Relaxed structures from a DFT study of the etch step (*Si)SiF3 → *SiF + SiF2(g) (SiF2 leaving; once the site has reacted with 2 HF) on Si(100)-(2×1), with one H on each dimer atom

They can include metastable forms and reference structures, such as a clean host or a free molecule. Learned potentials proposed many of the starting structures, and made any amorphous part.

A slab (FH25Si55), relaxed in r2SCAN+rVV10 with the first 32 atoms held:
81
Lattice="10.8715 0 0 0 10.8715 0 0 0 25" pbc="T T F"
H 0.806 0.806 6.006
H 6.239 0.804 6
H 1.912 1.912 6.006
H 7.35 1.914 6
H 3.524 3.524 6.006
H 8.957 3.522 6
H 4.63 4.63 6.006
H 10.068 4.632 6
H 0.804 6.239 6
H 6.242 6.242 6.006
H 7.348 7.348 6.006
H 1.914 7.35 6
H 3.522 8.957 6
H 8.959 8.959 6.006
H 4.632 10.068 6
H 10.066 10.066 6.006
Si 0 0 6.928
Si 5.436 0 6.928
Si 2.718 2.718 6.928
Si 8.154 2.718 6.928
Si 0 5.436 6.928
Si 5.436 5.436 6.928
Si 2.718 8.154 6.928
Si 8.154 8.154 6.928
Si 4.077 1.359 8.287
Si 9.513 1.359 8.287
Si 1.359 4.077 8.287
Si 6.795 4.077 8.287
Si 4.077 6.795 8.287
Si 9.513 6.795 8.287
Si 1.359 9.513 8.287
Si 6.795 9.513 8.287
Si 8.129 0.024 9.64
Si 5.453 2.696 9.646
Si 10.865 2.735 9.646
Si 8.166 5.417 9.638
Si 2.696 5.456 9.644
Si 0.031 8.12 9.639
Si 5.417 8.166 9.643
Si 2.731 0.004 9.652
Si 4.076 4.082 10.929
Si 6.783 6.776 10.939
Si 9.518 9.506 10.896
Si 1.382 1.401 10.977
Si 9.506 4.067 11.048
Si 4.073 9.518 11.048
Si 6.787 1.356 11.08
Si 1.363 6.784 11.088
Si 8.156 8.155 12.218
Si 0.004 10.859 12.216
Si 2.752 2.786 12.336
Si 5.424 5.407 12.274
Si 8.163 2.717 12.458
Si 10.834 5.425 12.46
Si 2.728 8.174 12.452
Si 5.422 10.855 12.464
Si 9.543 1.224 13.686
Si 6.75 4.129 13.734
Si 4.207 6.815 13.693
Si 9.428 6.868 13.709
Si 6.878 9.44 13.704
Si 1.281 9.573 13.705
Si 4.018 1.402 13.753
Si 1.251 3.928 13.77
H 3.446 5.979 14.641
Si 2.199 0.47 14.947
Si 0.422 2.089 14.945
Si 7.657 5.944 14.945
Si 5.985 7.676 14.937
Si 10.367 8.645 14.928
Si 8.651 10.334 14.931
F 1.889 4.762 15.005
Si 5.372 2.785 15.082
H 6.236 1.942 15.96
H 4.521 3.64 15.955
H 2.56 0.078 16.341
H 0.041 2.506 16.326
H 8.05 5.58 16.339
H 5.588 8.057 16.324
H 10.747 8.267 16.321
H 8.282 10.731 16.321

A slab (FH25Si55), relaxed in r2SCAN+rVV10 with the first 32 atoms held:
81
Lattice="10.8715 0 0 0 10.8715 0 0 0 25" pbc="T T F"
H 0.806 0.806 6.005
H 6.239 0.804 6
H 1.912 1.912 6.005
H 7.35 1.914 6
H 3.524 3.524 6.005
H 8.957 3.522 6
H 4.63 4.63 6.005
H 10.068 4.632 6
H 0.804 6.239 6
H 6.242 6.242 6.005
H 7.348 7.348 6.005
H 1.914 7.35 6
H 3.522 8.957 6
H 8.959 8.959 6.005
H 4.632 10.068 6
H 10.066 10.066 6.005
Si 0 0 6.928
Si 5.436 0 6.928
Si 2.718 2.718 6.928
Si 8.154 2.718 6.928
Si 0 5.436 6.928
Si 5.436 5.436 6.928
Si 2.718 8.154 6.928
Si 8.154 8.154 6.928
Si 4.077 1.359 8.287
Si 9.513 1.359 8.287
Si 1.359 4.077 8.287
Si 6.795 4.077 8.287
Si 4.077 6.795 8.287
Si 9.513 6.795 8.287
Si 1.359 9.513 8.287
Si 6.795 9.513 8.287
Si 8.128 0.024 9.64
Si 5.453 2.696 9.646
Si 10.865 2.735 9.646
Si 8.166 5.416 9.638
Si 2.695 5.456 9.644
Si 0.03 8.12 9.639
Si 5.417 8.165 9.643
Si 2.731 0.004 9.651
Si 4.076 4.082 10.928
Si 6.782 6.775 10.939
Si 9.518 9.506 10.896
Si 1.382 1.4 10.976
Si 9.507 4.067 11.049
Si 4.073 9.519 11.047
Si 6.787 1.357 11.079
Si 1.363 6.784 11.087
Si 8.155 8.154 12.218
Si 0.004 10.858 12.216
Si 2.752 2.784 12.334
Si 5.423 5.407 12.274
Si 8.163 2.717 12.457
Si 10.836 5.425 12.462
Si 2.729 8.175 12.45
Si 5.422 10.855 12.464
Si 9.542 1.223 13.686
Si 6.75 4.129 13.734
Si 4.206 6.816 13.693
Si 9.427 6.868 13.708
Si 6.878 9.439 13.704
Si 1.281 9.574 13.704
Si 4.017 1.402 13.753
Si 1.253 3.925 13.769
H 3.439 5.983 14.638
Si 2.198 0.47 14.947
Si 0.42 2.088 14.944
Si 7.657 5.943 14.945
Si 5.985 7.675 14.938
Si 10.367 8.645 14.927
Si 8.651 10.334 14.931
F 1.897 4.752 15.007
Si 5.373 2.784 15.081
H 6.237 1.94 15.958
H 4.522 3.639 15.956
H 2.559 0.078 16.342
H 0.041 2.507 16.325
H 8.05 5.579 16.338
H 5.589 8.057 16.325
H 10.747 8.267 16.32
H 8.282 10.731 16.321
